Relaxed structures from a DFT study of hexafluoroacetylacetone (enol) adsorbed on bare monoclinic ZrO2(-111)

They can include metastable forms and reference structures, such as a clean host or a free molecule. Learned potentials proposed many of the starting structures, and made any amorphous part.

A slab (C5F6H2O74Zr36), relaxed in r2SCAN+rVV10 with the first 36 atoms held:
123
Lattice="11.9703 0 0 -4.9808 11.1149 0 0 0 30" pbc="T T F"
O 8.003 3.232 5
O 2.352 6.937 5
O -3.298 10.642 5
O 10.682 0.442 5.446
O 5.032 4.147 5.446
O -0.619 7.852 5.446
O 4.436 0.532 5.537
O -1.214 4.237 5.537
O 5.106 7.942 5.537
O 8.232 0.659 5.926
Zr 9.528 2.347 5.899
O 2.582 4.364 5.926
Zr 3.877 6.052 5.899
O -3.069 8.069 5.926
Zr -1.773 9.757 5.899
O 1.8 2.027 6.142
O 8.12 5.732 6.142
O 2.47 9.437 6.142
Zr 3.832 2.599 6.155
Zr -1.819 6.304 6.155
Zr 4.501 10.009 6.155
Zr 6.307 0.128 6.431
Zr 0.589 0.353 6.428
Zr 0.657 3.833 6.431
Zr 6.909 4.058 6.428
Zr 6.976 7.538 6.431
Zr 1.258 7.763 6.428
O 5.876 2.143 6.948
O 0.226 5.848 6.948
O 6.546 9.553 6.948
O -0.562 2.257 7.149
O 5.758 5.962 7.149
O 0.108 9.667 7.149
O 8.593 3.098 7.498
O 2.943 6.803 7.498
O -2.708 10.508 7.498
O 3.77 2.959 8.142
O -1.877 6.649 8.139
O 4.442 10.359 8.136
O 6.69 0.218 8.511
O 1.049 3.917 8.515
O 7.361 7.616 8.517
O 0.245 0.305 8.737
O 6.566 4.017 8.739
O 0.908 7.708 8.737
Zr -0.105 5.762 9.048
Zr 6.212 9.483 9.047
Zr 5.526 2.086 9.08
O 4.25 0.469 9.21
O -1.399 4.174 9.205
O 4.927 7.885 9.231
Zr -0.264 2.296 9.287
Zr 6.027 6.001 9.318
Zr 0.398 9.707 9.282
Zr 8.62 3.575 9.492
Zr 2.96 7.319 9.502
Zr -2.681 11.016 9.517
O 9.746 1.72 9.582
O 4.082 5.446 9.601
O -1.562 9.125 9.585
Zr -2.838 7.548 9.744
Zr 8.441 0.133 9.755
Zr 2.833 3.814 9.797
O 1.787 1.885 10.082
O 8.103 5.58 10.078
O 2.443 9.312 10.053
O 7.31 1.979 10.299
O 1.651 5.682 10.299
O -4.005 9.381 10.291
O 4.565 2.965 10.675
O -1.086 6.638 10.672
O 5.232 10.371 10.658
O -0.235 2.806 11.306
O 0.392 10.18 11.305
O 6.056 6.454 11.385
O 8.918 3.635 11.643
O 3.255 7.395 11.643
O -2.411 11.017 11.647
O -3.195 7.434 11.842
O 8.097 0.051 11.858
O 2.471 3.746 11.912
Zr 7.848 5.444 12.233
Zr 1.445 1.816 12.378
Zr 7.671 2.056 12.409
Zr 1.995 5.781 12.36
Zr 2.07 9.275 12.367
Zr -3.632 9.449 12.375
O 6.568 3.885 12.588
O 0.873 7.586 12.633
Zr 5.184 10.713 12.635
O 0.227 0.134 12.685
Zr -1.153 7.004 12.657
O 5.725 1.515 12.766
Zr 4.498 3.291 12.802
O 6.395 8.895 12.815
Zr -1.163 3.522 12.914
O 0.102 5.247 12.93
Zr 5 7.313 12.897
Zr -0.542 10.964 12.902
O 9.63 1.638 13.182
O 3.838 5.479 13.228
O -2.354 5.425 13.34
O -1.764 9.04 13.267
O 3.284 1.68 13.362
O 3.962 9.168 13.351
O 0.352 2.645 13.809
O 0.993 10.089 13.802
O 6.831 6.405 13.868
O 5.018 3.646 14.833
F 7.577 1.957 14.88
H 4.598 5.73 15.09
C 6.491 6.217 15.199
O 5.094 6.558 15.267
C 6.136 3.75 15.487
F 6.842 8.537 15.64
C 6.842 4.867 15.743
C 6.732 2.421 15.917
F 8.533 7.206 15.885
C 7.201 7.305 16.037
F 5.83 1.474 16.095
H 7.747 4.798 16.331
F 7.521 2.482 16.982
F 6.92 7.194 17.336

A slab (C5F6H2O74Zr36), relaxed in r2SCAN+rVV10 with the first 36 atoms held:
123
Lattice="11.9703 0 0 -4.9808 11.1149 0 0 0 30" pbc="T T F"
O 8.003 3.232 5
O 2.352 6.937 5
O -3.298 10.642 5
O 10.682 0.442 5.446
O 5.032 4.147 5.446
O -0.619 7.852 5.446
O 4.436 0.532 5.537
O -1.214 4.237 5.537
O 5.106 7.942 5.537
O 8.232 0.659 5.926
Zr 9.528 2.347 5.899
O 2.582 4.364 5.926
Zr 3.877 6.052 5.899
O -3.069 8.069 5.926
Zr -1.773 9.757 5.899
O 1.8 2.027 6.142
O 8.12 5.732 6.142
O 2.47 9.437 6.142
Zr 3.832 2.599 6.155
Zr -1.819 6.304 6.155
Zr 4.501 10.009 6.155
Zr 6.307 0.128 6.431
Zr 0.589 0.353 6.428
Zr 0.657 3.833 6.431
Zr 6.909 4.058 6.428
Zr 6.976 7.538 6.431
Zr 1.258 7.763 6.428
O 5.876 2.143 6.948
O 0.226 5.848 6.948
O 6.546 9.553 6.948
O -0.562 2.257 7.149
O 5.758 5.962 7.149
O 0.108 9.667 7.149
O 8.593 3.098 7.498
O 2.943 6.803 7.498
O -2.708 10.508 7.498
O 3.776 2.942 8.14
O -1.88 6.659 8.135
O 4.431 10.343 8.145
O 6.696 0.218 8.511
O 1.045 3.911 8.51
O 7.35 7.612 8.523
O 0.244 0.305 8.736
O 6.569 4.01 8.736
O 0.91 7.715 8.732
Zr -0.115 5.771 9.047
Zr 5.548 2.062 9.05
Zr 6.198 9.492 9.084
O 4.25 0.478 9.214
O -1.394 4.175 9.203
Zr -0.273 2.285 9.291
Zr 6.033 5.99 9.31
O 4.929 7.873 9.291
Zr 0.4 9.712 9.284
Zr 8.624 3.586 9.488
Zr 2.951 7.305 9.503
Zr -2.687 11.006 9.522
O 9.735 1.735 9.575
O 4.066 5.425 9.557
O -1.549 9.131 9.592
Zr -2.847 7.558 9.746
Zr 8.469 0.122 9.792
Zr 2.801 3.827 9.752
O 1.788 1.878 10.081
O 8.12 5.586 10.075
O 2.436 9.3 10.084
O 7.304 1.981 10.31
O 1.634 5.677 10.293
O -3.986 9.39 10.284
O 4.599 2.984 10.666
O -1.091 6.645 10.661
O 5.228 10.415 10.666
O -0.257 2.779 11.316
O 0.401 10.246 11.302
O 6.033 6.274 11.377
O 8.899 3.657 11.635
O 3.238 7.308 11.629
O -2.415 11.019 11.684
O 2.461 3.749 11.845
O -3.209 7.433 11.842
O 8.12 0.061 11.9
Zr 7.851 5.46 12.254
Zr 1.439 1.804 12.364
Zr 7.69 2.069 12.4
Zr 2.007 5.734 12.377
Zr 2.047 9.265 12.365
Zr -3.645 9.438 12.416
O 6.319 8.837 12.535
O 0.212 0.117 12.637
Zr 4.534 3.318 12.646
Zr -1.139 7.008 12.643
O 0.885 7.565 12.618
O 6.598 3.897 12.802
Zr 4.982 7.278 12.82
Zr 5.176 10.674 12.757
O 5.765 1.544 12.863
Zr -1.171 3.516 12.934
O 0.114 5.231 12.927
Zr -0.542 10.977 12.906
O -1.702 9.01 13.213
O 9.552 1.714 13.287
O 3.336 1.783 13.305
O -2.341 5.436 13.345
O 3.903 5.367 13.263
O 3.899 9.111 13.294
O 0.364 2.642 13.798
O 0.973 10.08 13.804
O 6.85 6.524 13.859
F 2.017 0.076 14.933
O 5.874 10.178 14.909
C 6.736 7.306 14.985
O 5.337 7.661 15.031
C 7.601 8.545 15.101
H 5.255 8.657 15.104
C 7.073 9.805 15.22
H -3.371 8.379 15.492
C -3.977 10.88 15.816
F 0.359 0.878 16.093
F 6.193 5.325 16.183
F 8.26 5.976 16.226
C 6.985 6.4 16.217
F -3.365 10.449 16.925
F 6.753 7.053 17.36

A slab (C5F6H2O74Zr36), relaxed in r2SCAN+rVV10 with the first 36 atoms held:
123
Lattice="11.9703 0 0 -4.9808 11.1149 0 0 0 30" pbc="T T F"
O 8.003 3.232 5
O 2.352 6.937 5
O -3.298 10.642 5
O 10.682 0.442 5.446
O 5.032 4.147 5.446
O -0.619 7.852 5.446
O 4.436 0.532 5.537
O -1.214 4.237 5.537
O 5.106 7.942 5.537
O 8.232 0.659 5.926
Zr 9.528 2.347 5.899
O 2.582 4.364 5.926
Zr 3.877 6.052 5.899
O -3.069 8.069 5.926
Zr -1.773 9.757 5.899
O 1.8 2.027 6.142
O 8.12 5.732 6.142
O 2.47 9.437 6.142
Zr 3.832 2.599 6.155
Zr -1.819 6.304 6.155
Zr 4.501 10.009 6.155
Zr 6.307 0.128 6.431
Zr 0.589 0.353 6.428
Zr 0.657 3.833 6.431
Zr 6.909 4.058 6.428
Zr 6.976 7.538 6.431
Zr 1.258 7.763 6.428
O 5.876 2.143 6.948
O 0.226 5.848 6.948
O 6.546 9.553 6.948
O -0.562 2.257 7.149
O 5.758 5.962 7.149
O 0.108 9.667 7.149
O 8.593 3.098 7.498
O 2.943 6.803 7.498
O -2.708 10.508 7.498
O 3.784 2.983 8.126
O -1.875 6.668 8.136
O 4.443 10.371 8.142
O 6.7 0.214 8.508
O 1.042 3.925 8.509
O 7.365 7.622 8.516
O 0.243 0.303 8.742
O 6.563 4.017 8.74
O 0.911 7.722 8.73
Zr -0.118 5.768 9.045
Zr 6.21 9.489 9.047
Zr 5.551 2.075 9.07
O 4.247 0.471 9.16
O -1.405 4.175 9.197
O 4.921 7.882 9.195
Zr -0.27 2.301 9.296
Zr 6.034 6.003 9.309
Zr 0.398 9.717 9.279
Zr 8.612 3.563 9.509
Zr 2.961 7.333 9.496
Zr -2.675 11.023 9.513
O 9.755 1.716 9.599
O 4.099 5.446 9.641
O -1.551 9.133 9.614
Zr 2.814 3.828 9.747
Zr -2.841 7.558 9.745
Zr 8.439 0.144 9.78
O 1.793 1.892 10.051
O 8.116 5.582 10.069
O 2.442 9.318 10.07
O 7.317 1.973 10.291
O 1.647 5.704 10.279
O -4 9.388 10.3
O 4.51 2.894 10.646
O -1.095 6.639 10.668
O 5.23 10.334 10.677
O -0.211 2.837 11.305
O 0.434 10.298 11.29
O 6.115 6.584 11.358
O 3.267 7.398 11.634
O 8.965 3.646 11.673
O -2.37 11.049 11.65
O -3.198 7.442 11.848
O 8.108 0.091 11.888
O 2.471 3.781 11.853
O 6.513 3.928 12.198
Zr 7.853 5.451 12.209
Zr 1.482 1.831 12.334
Zr 1.992 5.793 12.339
Zr 2.083 9.308 12.363
Zr -3.612 9.456 12.383
Zr 7.72 2.099 12.496
O 0.256 0.13 12.628
Zr -1.15 7.026 12.649
O 0.877 7.616 12.576
Zr 5.218 10.724 12.649
Zr 4.516 3.381 12.658
O 5.77 1.614 12.908
Zr 5.003 7.314 12.851
Zr -0.508 11.04 12.888
Zr -1.123 3.52 12.962
O 0.116 5.274 12.96
O 6.471 8.856 13.003
O 9.756 1.59 13.141
O 3.861 5.463 13.185
O 3.333 1.775 13.33
O -2.364 5.471 13.333
O -1.748 9.059 13.258
O 3.974 9.17 13.321
O 0.445 2.648 13.78
O 0.992 10.109 13.795
O 6.521 6.03 13.94
O 7.771 2.879 14.523
H 6.173 3.326 14.719
O 5.477 4.032 14.712
C 6.212 5.245 15.037
F 4.62 7.09 15.229
F -1.505 3.53 15.408
C 8.106 3.723 15.475
C 7.436 4.838 15.807
C 5.269 6.099 15.961
C 9.359 3.348 16.226
F 9.372 2.066 16.575
F 4.332 5.399 16.564
H 7.807 5.482 16.585
F 5.959 6.775 16.879
F 9.586 4.09 17.305

A slab (C5F6H2O74Zr36), relaxed in r2SCAN+rVV10 with the first 36 atoms held:
123
Lattice="11.9703 0 0 -4.9808 11.1149 0 0 0 30" pbc="T T F"
O 8.003 3.232 5
O 2.352 6.937 5
O -3.298 10.642 5
O 10.682 0.442 5.446
O 5.032 4.147 5.446
O -0.619 7.852 5.446
O 4.436 0.532 5.537
O -1.214 4.237 5.537
O 5.106 7.942 5.537
O 8.232 0.659 5.926
Zr 9.528 2.347 5.899
O 2.582 4.364 5.926
Zr 3.877 6.052 5.899
O -3.069 8.069 5.926
Zr -1.773 9.757 5.899
O 1.8 2.027 6.142
O 8.12 5.732 6.142
O 2.47 9.437 6.142
Zr 3.832 2.599 6.155
Zr -1.819 6.304 6.155
Zr 4.501 10.009 6.155
Zr 6.307 0.128 6.431
Zr 0.589 0.353 6.428
Zr 0.657 3.833 6.431
Zr 6.909 4.058 6.428
Zr 6.976 7.538 6.431
Zr 1.258 7.763 6.428
O 5.876 2.143 6.948
O 0.226 5.848 6.948
O 6.546 9.553 6.948
O -0.562 2.257 7.149
O 5.758 5.962 7.149
O 0.108 9.667 7.149
O 8.593 3.098 7.498
O 2.943 6.803 7.498
O -2.708 10.508 7.498
O 3.774 2.962 8.14
O -1.884 6.659 8.143
O 4.438 10.334 8.135
O 6.687 0.21 8.5
O 1.041 3.92 8.52
O 7.364 7.614 8.522
O 0.245 0.3 8.743
O 6.565 4.017 8.736
O 0.913 7.712 8.734
Zr 5.532 2.066 9.048
Zr -0.131 5.787 9.078
Zr 6.23 9.472 9.056
O 4.242 0.483 9.209
O -1.397 4.166 9.219
Zr -0.273 2.294 9.293
Zr 6.035 6.003 9.304
O 4.934 7.878 9.273
Zr 0.397 9.703 9.28
Zr 8.62 3.576 9.483
Zr 2.956 7.303 9.508
Zr -2.693 11.009 9.529
O 9.729 1.718 9.554
O 4.08 5.431 9.577
O -1.553 9.145 9.597
Zr 8.446 0.125 9.74
Zr 2.796 3.834 9.761
Zr -2.81 7.551 9.795
O 1.788 1.897 10.068
O 8.104 5.587 10.081
O 2.449 9.293 10.068
O 7.283 1.965 10.283
O 1.65 5.686 10.314
O -3.999 9.373 10.318
O 5.245 10.413 10.635
O 4.589 2.978 10.675
O -1.085 6.647 10.681
O -0.273 2.727 11.334
O 0.424 10.254 11.283
O 6.032 6.358 11.397
O 8.868 3.588 11.597
O 3.281 7.335 11.66
O -2.462 11.054 11.666
O 8.117 0.062 11.839
O 2.476 3.754 11.87
O -3.183 7.433 11.897
Zr 7.86 5.433 12.214
Zr 1.444 1.8 12.367
Zr 7.68 2.052 12.376
Zr 2.016 5.747 12.401
Zr 2.062 9.274 12.363
Zr -3.648 9.432 12.459
O 0.905 7.572 12.618
O 6.316 8.866 12.646
Zr 5.168 10.697 12.616
Zr 4.529 3.307 12.657
O 0.21 0.103 12.776
O 6.581 3.907 12.774
Zr -1.12 7.011 12.801
O 5.761 1.565 12.858
Zr 5.013 7.295 12.86
Zr -0.547 10.971 12.879
Zr -1.161 3.488 12.971
O 0.145 5.219 12.963
O -2.334 5.322 13.175
O -1.669 9.146 13.17
O 9.553 1.662 13.272
O 3.329 1.751 13.342
O 3.924 5.396 13.31
O 3.935 9.179 13.316
O 0.399 2.626 13.81
O 1 10.11 13.784
O 6.872 6.48 13.928
O 8.157 8.319 14.611
H -2.85 8.183 14.805
O -1.518 7.082 14.932
C 7.483 7.099 15.007
F 5.267 8.004 15.229
F -1.458 3.967 15.479
C -2.217 6.227 15.637
C 8.415 6.197 15.762
C 6.332 7.506 15.965
C -1.423 5.106 16.286
F -0.143 5.407 16.44
H 7.954 5.431 16.367
F 5.843 6.455 16.621
F 6.664 8.442 16.834
F -1.92 4.709 17.457

A slab (C5F6H2O74Zr36), relaxed in r2SCAN+rVV10 with the first 36 atoms held:
123
Lattice="11.9703 0 0 -4.9808 11.1149 0 0 0 30" pbc="T T F"
O 8.003 3.232 5
O 2.352 6.937 5
O -3.298 10.642 5
O 10.682 0.442 5.446
O 5.032 4.147 5.446
O -0.619 7.852 5.446
O 4.436 0.532 5.537
O -1.214 4.237 5.537
O 5.106 7.942 5.537
O 8.232 0.659 5.926
Zr 9.528 2.347 5.899
O 2.582 4.364 5.926
Zr 3.877 6.052 5.899
O -3.069 8.069 5.926
Zr -1.773 9.757 5.899
O 1.8 2.027 6.142
O 8.12 5.732 6.142
O 2.47 9.437 6.142
Zr 3.832 2.599 6.155
Zr -1.819 6.304 6.155
Zr 4.501 10.009 6.155
Zr 6.307 0.128 6.431
Zr 0.589 0.353 6.428
Zr 0.657 3.833 6.431
Zr 6.909 4.058 6.428
Zr 6.976 7.538 6.431
Zr 1.258 7.763 6.428
O 5.876 2.143 6.948
O 0.226 5.848 6.948
O 6.546 9.553 6.948
O -0.562 2.257 7.149
O 5.758 5.962 7.149
O 0.108 9.667 7.149
O 8.593 3.098 7.498
O 2.943 6.803 7.498
O -2.708 10.508 7.498
O 3.778 2.968 8.138
O -1.873 6.685 8.133
O 4.446 10.367 8.138
O 6.698 0.211 8.51
O 1.045 3.922 8.512
O 7.368 7.629 8.514
O 0.242 0.306 8.734
O 6.565 4.014 8.744
O 0.915 7.723 8.736
Zr 5.542 2.073 9.045
Zr 6.215 9.474 9.049
Zr -0.114 5.783 9.07
O 4.246 0.476 9.176
O -1.404 4.173 9.171
O 4.92 7.883 9.195
Zr -0.274 2.303 9.283
Zr 6.05 6.01 9.303
Zr 0.386 9.706 9.293
Zr 8.621 3.614 9.517
Zr 2.968 7.287 9.502
Zr -2.689 11.031 9.499
O 9.743 1.723 9.601
O 4.102 5.428 9.608
O -1.548 9.146 9.639
Zr 8.46 0.145 9.743
Zr 2.792 3.845 9.765
Zr -2.831 7.53 9.772
O 1.775 1.904 10.063
O 8.099 5.605 10.081
O 2.464 9.293 10.073
O 7.297 1.975 10.295
O 1.663 5.692 10.287
O -3.998 9.398 10.303
O 4.558 2.922 10.67
O -1.14 6.592 10.656
O 5.237 10.352 10.666
O -0.255 2.835 11.301
O 6.086 6.551 11.324
O 0.478 10.325 11.306
O 8.917 3.624 11.64
O -2.376 11.089 11.631
O 3.293 7.368 11.662
O 8.114 0.041 11.851
O 2.453 3.789 11.865
O -3.155 7.492 11.899
Zr 2.198 9.184 12.237
O 0.826 7.67 12.269
Zr 1.424 1.888 12.363
Zr 7.694 2.053 12.376
Zr 7.776 5.542 12.36
Zr 2.046 5.81 12.424
Zr -3.623 9.498 12.375
O 0.232 0.194 12.614
Zr 4.539 3.314 12.641
O 6.566 3.852 12.631
Zr 5.193 10.729 12.645
Zr -1.129 7.043 12.701
Zr -0.598 11.021 12.817
Zr -1.189 3.585 12.905
O 0.137 5.273 12.861
O 5.8 1.484 12.97
Zr 5.16 7.24 12.97
O 6.452 8.97 12.952
O 4.044 5.292 13.163
O 9.566 1.659 13.264
O 3.316 1.753 13.332
O -2.332 5.425 13.31
O -1.731 9.195 13.262
O 3.987 9.187 13.325
O 0.348 2.693 13.799
O 6.712 6.357 13.81
O 0.961 9.947 13.895
O 2.317 6.939 14.383
H 0.642 9.19 14.406
O -0.477 7.143 14.844
C 2.268 6.558 15.581
F 4.567 7.153 15.634
C -0.157 6.392 15.789
F -1.377 4.373 15.87
F 4.04 5.155 16.312
F -2.476 6.199 16.298
C 1.134 6.19 16.296
C 3.631 6.428 16.289
C -1.306 5.6 16.45
H 1.253 5.716 17.259
F 3.593 6.873 17.547
F -1.093 5.4 17.758

A slab (C5F6H2O74Zr36), relaxed in r2SCAN+rVV10 with the first 36 atoms held:
123
Lattice="11.9703 0 0 -4.9808 11.1149 0 0 0 30" pbc="T T F"
O 8.003 3.232 5
O 2.352 6.937 5
O -3.298 10.642 5
O 10.682 0.442 5.446
O 5.032 4.147 5.446
O -0.619 7.852 5.446
O 4.436 0.532 5.537
O -1.214 4.237 5.537
O 5.106 7.942 5.537
O 8.232 0.659 5.926
Zr 9.528 2.347 5.899
O 2.582 4.364 5.926
Zr 3.877 6.052 5.899
O -3.069 8.069 5.926
Zr -1.773 9.757 5.899
O 1.8 2.027 6.142
O 8.12 5.732 6.142
O 2.47 9.437 6.142
Zr 3.832 2.599 6.155
Zr -1.819 6.304 6.155
Zr 4.501 10.009 6.155
Zr 6.307 0.128 6.431
Zr 0.589 0.353 6.428
Zr 0.657 3.833 6.431
Zr 6.909 4.058 6.428
Zr 6.976 7.538 6.431
Zr 1.258 7.763 6.428
O 5.876 2.143 6.948
O 0.226 5.848 6.948
O 6.546 9.553 6.948
O -0.562 2.257 7.149
O 5.758 5.962 7.149
O 0.108 9.667 7.149
O 8.593 3.098 7.498
O 2.943 6.803 7.498
O -2.708 10.508 7.498
O 3.772 2.941 8.142
O -1.875 6.671 8.141
O 4.439 10.372 8.136
O 6.696 0.215 8.51
O 1.044 3.909 8.513
O 7.362 7.621 8.512
O 0.247 0.311 8.733
O 6.561 4.004 8.738
O 0.917 7.714 8.743
Zr -0.115 5.779 9.049
Zr 5.542 2.054 9.053
Zr 6.209 9.489 9.076
O 4.249 0.468 9.215
O -1.401 4.183 9.202
O 4.925 7.879 9.224
Zr -0.288 2.291 9.287
Zr 6.048 5.999 9.283
Zr 0.407 9.706 9.288
Zr 8.607 3.615 9.498
Zr 2.969 7.307 9.518
Zr -2.687 10.974 9.508
O 9.736 1.746 9.6
O 4.08 5.417 9.572
O -1.544 9.129 9.601
Zr 2.808 3.84 9.748
Zr 8.473 0.121 9.779
Zr -2.862 7.553 9.777
O 1.787 1.865 10.086
O 8.101 5.612 10.066
O 2.465 9.3 10.081
O 7.296 1.972 10.31
O 1.641 5.67 10.299
O -3.99 9.391 10.293
O 5.223 10.392 10.647
O 4.571 2.946 10.677
O -1.09 6.643 10.679
O -0.224 2.822 11.321
O 6.025 6.411 11.31
O 0.462 10.248 11.297
O 8.895 3.664 11.62
O 3.253 7.312 11.643
O -2.407 11.046 11.678
O 8.15 0.059 11.917
O 2.453 3.726 11.856
O -3.205 7.476 11.886
Zr 1.515 1.761 12.248
Zr 7.674 2.079 12.386
Zr 7.731 5.566 12.367
Zr 2.028 5.739 12.382
Zr 2.119 9.228 12.371
Zr -3.627 9.472 12.494
O 0.214 0.203 12.576
O 0.906 7.546 12.647
O 6.349 8.914 12.627
Zr 4.515 3.298 12.661
O 6.548 3.88 12.69
Zr -1.125 7.013 12.655
Zr 5.177 10.694 12.724
Zr -1.292 3.591 12.821
O 5.765 1.546 12.924
O 0.13 5.181 12.937
Zr 5.108 7.258 12.885
Zr -0.483 10.932 12.906
O -1.586 9.041 13.129
O 3.293 1.736 13.345
O 9.554 1.805 13.268
O 3.896 5.332 13.275
O -2.341 5.424 13.307
O 3.956 9.092 13.365
O 6.678 6.433 13.803
O 1.036 10.055 13.801
O 0.3 2.588 13.91
H 0.005 1.849 14.457
O -3.862 9.38 14.672
O 5.62 10.791 14.883
F -2.555 7.224 15.453
C 7.565 8.724 15.59
C 5.412 9.893 15.734
F 3.224 10.81 15.896
C 6.286 8.883 16.125
C 8.476 7.692 16.287
F 3.464 8.731 16.471
C 4.05 9.94 16.462
F 7.809 6.654 16.789
H 5.973 8.206 16.907
F -2.857 8.304 17.304
F 4.231 10.308 17.746
